Orthorhombic CsTiOSe from first principles

CsTiOSe was derived from KTiSSe (Pmm2; itself a randomly generated crystal) by replacing K by Cs, then replacing S by O.

Method
Structure relaxed by LDA in our DFT code. Also run on that structure: optB88-vdW (VASP). Relaxed separately: the machine-learned potential MACE-MPA-0.

Computing times, on virtual CPUs of a shared Intel Xeon (Granite Rapids) server
Method | k-points | One run
LDA (our DFT code) | 9×8×5 | 3.1 min on 1 CPU
optB88-vdW (VASP) | 9×8×5 | not given
MACE-MPA-0 | n/a | under 1 s on 1 CPU
One run is the wall time to compute the 4-atom cell from scratch, at fixed geometry with those k-points, plus any analysis of its bands, orbitals and charges, which differs between methods.

A machine-learned potential finds that this structure, once disturbed, distorts and gains at least 71 meV per atom. The density of states is a broadened average over interpolated bands, and can be 20% or more from the value at the Fermi level itself. The Fermi velocity is from interpolated bands, which at times puts it 10 to 20% too low. The spins were started parallel, and another order may lie lower.

Structure
The crystal is orthorhombic (Pmm2). Its primitive cell in POSCAR format:
CsTiOSe
1.0
3.478 0 0
0 4.113 0
0 0 6.9356
O Cs Ti Se
1 1 1 1
Direct
0.5 0 0.856
0.5 0.5 0.5666
0 0 0.9607
0 0.5 0.1466

Properties
Property | LDA | MACE-MPA-0 | optB88-vdW
Formation energy (eV/atom) | −1.673 | −1.615 | n/a
Spin moment per atom (μB) | 0.16 | n/a | 0.21
Volume per atom (Å³) | 24.80 | 28.40 | n/a
Bulk modulus (GPa) | n/a | 33 | n/a
Density of states at E_F (states/eV per atom) | 0.69 | n/a | 0.53
Mean Fermi velocity (10⁵ m/s) | 2.1 | n/a | 2.2

It has no band gap in LDA, and the states at the Fermi level are mainly Ti d. In VASP, LDA gives a density of states at E_F of 0.76 states/eV per atom.

Stability
At 0 K, MACE-MPA-0 finds a vibration that is very soft or unstable.